Relaxed structures from a DFT study of Co at the Σ11 (113)[1-10] symmetric tilt grain boundary in fcc Rh

They can include metastable forms and reference structures, such as a clean host or a free molecule. Learned potentials proposed many of the starting structures, and made any amorphous part.

A bicrystal and its third vector (CoRh167, net moment 3.4 μB), relaxed in r2SCAN:
168
Lattice="9.4061 4.4566 0.0005 0 8.9132 0.001 0 0.0031 27.7281" pbc="T T T"
Rh 1.342 3.239 0
Rh 4.029 3.24 -0.001
Rh 6.717 3.24 0
Rh 2.685 7.696 0
Rh 5.373 7.696 0.001
Rh 8.061 7.696 0
Rh 9.405 12.153 0
Rh 1.342 5.67 1.266
Rh 4.029 5.67 1.267
Rh 6.716 5.67 1.268
Rh 9.404 5.67 1.268
Rh 2.686 10.126 1.269
Rh 5.374 10.127 1.268
Rh 8.061 10.127 1.267
Rh 2.686 3.652 2.325
Rh 5.373 3.653 2.325
Rh 1.342 8.108 2.325
Rh 4.03 8.108 2.325
Rh 6.717 8.109 2.326
Rh 9.404 8.109 2.325
Rh 8.06 12.564 2.325
Rh 1.342 1.63 3.506
Rh 2.686 6.086 3.507
Rh 5.375 6.087 3.508
Rh 8.06 6.087 3.507
Rh 4.03 10.543 3.507
Rh 6.715 10.544 3.508
Rh 9.404 10.542 3.507
Rh 1.342 4.053 4.646
Rh 4.029 4.053 4.644
Rh 6.717 4.054 4.645
Rh 2.686 8.51 4.645
Rh 5.373 8.51 4.646
Rh 8.061 8.51 4.645
Rh 9.405 12.966 4.645
Rh 0 2.029 5.789
Rh 2.684 2.029 5.789
Rh 1.342 6.485 5.79
Rh 4.03 6.485 5.79
Rh 6.719 6.485 5.793
Rh 5.371 10.942 5.793
Rh 8.06 10.941 5.79
Rh 2.686 4.46 6.938
Rh 5.374 4.46 6.936
Rh 8.062 4.461 6.934
Rh 1.342 8.918 6.939
Rh 4.028 8.917 6.934
Rh 6.716 8.917 6.936
Rh 9.404 8.917 6.938
Rh 1.342 2.44 8.087
Rh 4.032 2.435 8.075
Rh 2.687 6.892 8.081
Rh 5.374 6.89 8.083
Rh 8.058 6.891 8.076
Rh 6.716 11.347 8.083
Rh 9.403 11.349 8.081
Rh 0.002 0.416 9.227
Rh 1.342 4.871 9.234
Rh 4.027 4.867 9.228
Rh 6.719 4.865 9.229
Rh 2.682 9.329 9.229
Rh 5.371 9.321 9.229
Rh 8.063 9.324 9.228
Rh 0.014 2.839 10.376
Rh 2.67 2.839 10.376
Rh 5.365 2.838 10.362
Rh 1.342 7.281 10.364
Rh 4.028 7.297 10.361
Rh 6.725 7.295 10.363
Rh 8.062 11.754 10.361
Rh 5.368 5.272 11.543
Rh 8.066 5.278 11.541
Rh 4.024 9.735 11.541
Rh 6.722 9.729 11.543
Rh 1.342 0.83 11.556
Rh 0.008 5.258 11.556
Rh 2.676 5.258 11.557
Co 1.342 3.25 12.586
Rh 4.01 3.248 12.597
Rh 6.717 3.254 12.594
Rh 2.686 7.712 12.599
Rh 5.373 7.711 12.595
Rh 8.08 7.705 12.598
Rh 9.404 12.169 12.599
Rh 1.342 5.686 13.862
Rh 4.03 5.68 13.86
Rh 6.717 5.685 13.863
Rh 9.402 5.702 13.852
Rh 5.373 10.142 13.863
Rh 8.06 10.136 13.86
Rh 2.689 10.158 13.853
Rh 1.342 3.274 15.064
Rh 4.031 3.258 15.127
Rh 6.719 3.257 15.128
Rh 2.687 7.714 15.13
Rh 5.371 7.714 15.129
Rh 8.059 7.715 15.128
Rh 9.403 12.171 15.13
Rh 1.342 0.83 16.164
Rh 0.003 5.274 16.179
Rh 2.681 5.274 16.179
Rh 5.374 5.276 16.185
Rh 8.064 5.276 16.184
Rh 4.026 9.733 16.184
Rh 6.716 9.733 16.185
Rh 0.002 2.843 17.357
Rh 2.682 2.843 17.358
Rh 5.373 2.841 17.362
Rh 1.342 7.297 17.364
Rh 4.029 7.298 17.367
Rh 6.717 7.297 17.363
Rh 8.061 11.754 17.367
Rh 0.001 0.418 18.498
Rh 1.342 4.874 18.5
Rh 4.028 4.874 18.501
Rh 6.718 4.874 18.503
Rh 2.683 9.331 18.499
Rh 5.372 9.331 18.503
Rh 8.062 9.331 18.501
Rh 1.342 2.443 19.642
Rh 4.026 2.443 19.641
Rh 2.686 6.899 19.647
Rh 5.374 6.898 19.648
Rh 8.064 6.9 19.642
Rh 6.716 11.355 19.648
Rh 9.404 11.356 19.647
Rh 2.686 4.467 20.792
Rh 5.373 4.467 20.792
Rh 8.061 4.468 20.792
Rh 1.342 8.924 20.792
Rh 4.029 8.924 20.792
Rh 6.717 8.924 20.792
Rh 9.404 8.924 20.792
Rh -0.001 2.036 21.937
Rh 2.685 2.036 21.937
Rh 1.342 6.491 21.938
Rh 4.029 6.491 21.939
Rh 6.719 6.492 21.936
Rh 5.371 10.948 21.936
Rh 8.061 10.948 21.939
Rh 1.342 4.06 23.083
Rh 4.029 4.06 23.082
Rh 6.717 4.06 23.08
Rh 2.685 8.516 23.083
Rh 5.373 8.516 23.081
Rh 8.061 8.516 23.083
Rh 9.405 12.973 23.083
Rh 1.342 1.637 24.221
Rh 2.686 6.093 24.221
Rh 5.374 6.093 24.222
Rh 8.06 6.093 24.221
Rh 4.03 10.55 24.221
Rh 6.716 10.549 24.222
Rh 9.404 10.549 24.221
Rh 2.686 3.658 25.403
Rh 5.373 3.658 25.401
Rh 1.342 8.115 25.402
Rh 4.03 8.115 25.402
Rh 6.717 8.115 25.402
Rh 9.404 8.115 25.403
Rh 8.06 12.571 25.402
Rh 1.342 5.676 26.46
Rh 4.03 5.676 26.46
Rh 6.717 5.676 26.46
Rh 9.404 5.676 26.46
Rh 2.686 10.133 26.461
Rh 5.373 10.133 26.46
Rh 8.06 10.133 26.46

A bicrystal and its third vector (CoRh71, net moment 3.3 μB), relaxed in r2SCAN:
72
Lattice="4.0312 4.4566 0.0014 -4.0312 4.4566 0.0015 -0.0005 0.009 27.7074" pbc="T T T"
Rh -1.344 3.239 0.001
Rh 1.344 3.238 0.002
Rh 0 7.696 0.002
Rh 0 1.212 1.266
Rh -1.344 5.668 1.269
Rh 1.344 5.668 1.269
Rh -0.001 3.65 2.327
Rh 2.688 3.65 2.328
Rh -2.687 3.65 2.328
Rh -1.346 1.627 3.508
Rh 1.344 1.628 3.509
Rh 0.002 6.084 3.51
Rh -1.344 4.05 4.647
Rh 1.344 4.05 4.648
Rh 0 8.507 4.648
Rh 0 2.026 5.79
Rh -1.344 6.482 5.793
Rh 1.344 6.482 5.8
Rh -2.688 4.46 6.942
Rh -0.001 4.457 6.939
Rh 2.689 4.457 6.939
Rh -1.347 2.431 8.079
Rh 1.344 2.434 8.088
Rh 0.003 6.887 8.081
Rh 0.004 0.411 9.232
Rh -1.348 4.868 9.235
Rh 1.344 4.863 9.238
Rh 0.014 2.844 10.373
Rh -1.358 7.3 10.375
Rh 1.344 7.284 10.365
Rh -2.688 5.282 11.553
Rh 0.007 5.267 11.552
Rh 2.68 5.267 11.553
Rh -1.328 3.252 12.592
Co 1.343 3.253 12.577
Rh -0.016 7.708 12.593
Rh -0.001 1.242 13.838
Rh -1.344 5.7 13.841
Rh 1.343 5.687 13.854
Rh -1.342 3.266 15.114
Rh 1.343 3.277 15.05
Rh -0.003 7.723 15.115
Rh -2.688 5.293 16.154
Rh 0.002 5.282 16.165
Rh 2.684 5.282 16.164
Rh 0.003 2.85 17.341
Rh -1.348 7.307 17.344
Rh 1.343 7.303 17.343
Rh 0.002 0.426 18.479
Rh -1.346 4.882 18.482
Rh 1.343 4.881 18.483
Rh -1.342 2.451 19.623
Rh 1.343 2.451 19.626
Rh -0.003 6.908 19.624
Rh -2.688 4.476 20.774
Rh -0.001 4.476 20.773
Rh 2.687 4.476 20.773
Rh -0.001 2.043 21.919
Rh -1.344 6.5 21.922
Rh 1.343 6.501 21.915
Rh -1.344 4.068 23.062
Rh 1.343 4.068 23.062
Rh -0.001 8.524 23.063
Rh -1.345 1.645 24.202
Rh 1.343 1.645 24.203
Rh 0 6.102 24.203
Rh -2.688 3.668 25.382
Rh -0.001 3.668 25.381
Rh 2.687 3.668 25.383
Rh -0.001 1.229 26.442
Rh -1.344 5.686 26.445
Rh 1.343 5.686 26.443
